Relaxed structures: Fm-3m PbS(100) on P6222 CrSi2(10-10)

3 cells of PbS(100) on 2 of CrSi2(10-10), with [011] along [1-210]; the film is strained by +3.8% and +0.1% in the plane and −0.4% along its normal. The learned potential PET-MAD placed the film on the substrate, for up to three pairs of terminations. DFT then relaxed up to 6 Å on each side of the interface, with the rest of the substrate held and the rest of the film rigid, and the same atoms of each slab alone.

The interface (36 Cr, 24 Pb, 24 S and 72 Si atoms), relaxed in r2SCAN+rVV10:
156
Lattice="4.3608 0 0 0 12.6202 0 0 0 60.48" pbc="T T F"
Cr 1.11 0.028 7.698
Cr 1.11 6.338 7.698
Si 2.146 2.088 8.105
Si 2.146 8.398 8.105
Si 3.314 0.008 8.644
Si 0.892 4.188 8.604
Si 3.314 6.318 8.644
Si 0.892 10.498 8.604
Cr 4.338 2.137 9.459
Cr 4.338 8.447 9.459
Si 1.125 6.266 10.002
Si 1.125 12.576 10.002
Si 3.241 4.228 10.078
Si 3.241 10.538 10.078
Si 2.171 2.101 10.617
Si 2.171 8.411 10.617
Cr 3.277 6.309 11.333
Cr 3.277 12.619 11.333
Cr 1.088 4.21 11.351
Cr 1.088 10.52 11.351
Si 4.356 2.105 11.928
Si 4.356 8.415 11.928
Si 1.084 0.006 12.551
Si 3.279 4.206 12.574
Si 1.084 6.316 12.551
Si 3.279 10.516 12.574
Cr 2.18 2.103 13.202
Cr 2.18 8.414 13.202
Si 3.274 0 13.829
Si 1.087 4.207 13.829
Si 3.274 6.31 13.829
Si 1.087 10.517 13.829
Si 0 2.103 14.457
Si 0 8.414 14.457
Cr 1.09 0 15.09
Cr 3.271 4.207 15.09
Cr 1.09 6.31 15.09
Cr 3.271 10.517 15.09
Si 2.18 2.103 15.723
Si 2.18 8.414 15.723
Si 3.267 0 16.351
Si 1.093 4.207 16.351
Si 3.267 6.31 16.351
Si 1.093 10.517 16.351
Cr 0 2.103 16.978
Cr 0 8.414 16.978
Si 1.093 0 17.606
Si 3.267 4.207 17.606
Si 1.093 6.31 17.606
Si 3.267 10.517 17.606
Si 2.18 2.103 18.233
Si 2.18 8.414 18.233
Cr 3.271 0 18.866
Cr 1.09 4.207 18.866
Cr 3.271 6.31 18.866
Cr 1.09 10.517 18.866
Si 0 2.103 19.5
Si 0 8.414 19.5
Si 1.087 0 20.127
Si 3.274 4.207 20.127
Si 1.087 6.31 20.127
Si 3.274 10.517 20.127
Cr 2.18 2.103 20.755
Cr 2.18 8.414 20.755
Si 3.274 0 21.382
Si 1.087 4.207 21.382
Si 3.274 6.31 21.382
Si 1.087 10.517 21.382
Si 0 2.103 22.01
Si 0 8.414 22.01
Cr 1.09 0 22.643
Cr 3.271 4.207 22.643
Cr 1.09 6.31 22.643
Cr 3.271 10.517 22.643
Si 2.18 2.103 23.276
Si 2.18 8.414 23.276
Si 3.267 0 23.904
Si 1.093 4.207 23.904
Si 3.267 6.31 23.904
Si 1.093 10.517 23.904
Cr 0.001 2.109 24.529
Cr 0.001 8.42 24.521
Si 1.096 0.002 25.163
Si 3.266 4.201 25.164
Si 1.093 6.311 25.154
Si 3.268 10.511 25.158
Si 2.177 2.102 25.809
Si 2.179 8.41 25.787
Cr 1.093 4.216 26.429
Cr 3.271 6.309 26.388
Cr 1.097 10.512 26.421
Cr 3.276 12.605 26.401
Si 4.357 2.1 27.053
Si 0.002 8.413 27.055
Si 3.281 4.204 27.701
Si 1.048 6.293 27.664
Si 3.287 10.513 27.697
Si 1.054 12.602 27.673
Cr 2.15 2.071 28.266
Cr 2.162 8.37 28.271
Si 3.201 6.292 28.942
Si 3.212 12.585 28.987
Si 1.132 4.203 29.118
Si 1.137 10.517 29.104
Si 4.277 8.452 29.523
Si 4.265 2.15 29.567
Cr 3.287 4.285 30.09
Cr 3.295 10.487 30.11
Pb 1.848 8.411 31.587
S 3.653 2.343 31.707
S 3.488 5.98 31.827
Pb 1.654 12.602 31.771
S 3.729 10.909 32.32
Pb 1.308 4.316 32.38
S 1.865 8.352 35.129
Pb 3.849 1.984 35.226
Pb 3.797 6.314 35.172
Pb 3.801 10.456 35.169
S 1.851 12.611 35.165
S 1.934 4.148 35.29
S 3.941 2.05 38.066
Pb 1.761 4.153 38.066
S 3.941 6.256 38.066
Pb 1.761 8.36 38.066
S 3.941 10.463 38.066
Pb 1.761 12.566 38.066
Pb 3.941 2.05 41.026
S 1.761 4.153 41.026
Pb 3.941 6.256 41.026
S 1.761 8.36 41.026
Pb 3.941 10.463 41.026
S 1.761 12.566 41.026
S 3.941 2.05 43.987
Pb 1.761 4.153 43.987
S 3.941 6.256 43.987
Pb 1.761 8.36 43.987
S 3.941 10.463 43.987
Pb 1.761 12.566 43.987
Pb 3.941 2.05 46.947
S 1.761 4.153 46.947
Pb 3.941 6.256 46.947
S 1.761 8.36 46.947
Pb 3.941 10.463 46.947
S 1.761 12.566 46.947
S 3.95 2.047 50.089
Pb 1.765 4.152 50.062
S 3.95 6.254 50.089
Pb 1.765 8.359 50.062
S 3.95 10.46 50.089
Pb 1.765 12.566 50.062
Pb 3.939 2.05 52.843
S 1.765 4.154 52.817
Pb 3.939 6.256 52.843
S 1.765 8.361 52.817
Pb 3.939 10.463 52.843
S 1.765 12.568 52.817

The strained slab of Fm-3m PbS(100) alone (24 Pb and 24 S atoms), relaxed in r2SCAN+rVV10:
48
Lattice="4.3608 0 0 0 12.6202 0 0 0 34.56" pbc="T T F"
Pb 1.604 4.161 6.942
Pb 1.607 8.369 6.946
Pb 1.602 12.574 6.948
S 4.048 2.055 6.978
S 4.051 6.255 6.984
S 4.048 10.467 6.983
Pb 3.913 2.063 9.745
S 1.772 4.155 9.706
Pb 3.912 6.261 9.748
S 1.773 8.364 9.707
Pb 3.913 10.472 9.746
S 1.77 12.573 9.707
S 3.905 2.057 12.841
Pb 1.725 4.161 12.841
S 3.905 6.264 12.841
Pb 1.725 8.367 12.841
S 3.905 10.471 12.841
Pb 1.725 12.574 12.841
Pb 3.905 2.057 15.802
S 1.725 4.161 15.802
Pb 3.905 6.264 15.802
S 1.725 8.367 15.802
Pb 3.905 10.471 15.802
S 1.725 12.574 15.802
S 3.905 2.057 18.762
Pb 1.725 4.161 18.762
S 3.905 6.264 18.762
Pb 1.725 8.367 18.762
S 3.905 10.471 18.762
Pb 1.725 12.574 18.762
Pb 3.905 2.057 21.722
S 1.725 4.161 21.722
Pb 3.905 6.264 21.722
S 1.725 8.367 21.722
Pb 3.905 10.471 21.722
S 1.725 12.574 21.722
Pb 1.728 4.16 24.837
Pb 1.728 8.367 24.837
Pb 1.728 12.574 24.837
S 3.914 2.055 24.865
S 3.914 6.261 24.865
S 3.914 10.468 24.865
Pb 3.902 2.058 27.618
S 1.729 4.162 27.592
Pb 3.902 6.264 27.618
S 1.729 8.369 27.592
Pb 3.902 10.471 27.618
S 1.729 12.576 27.592
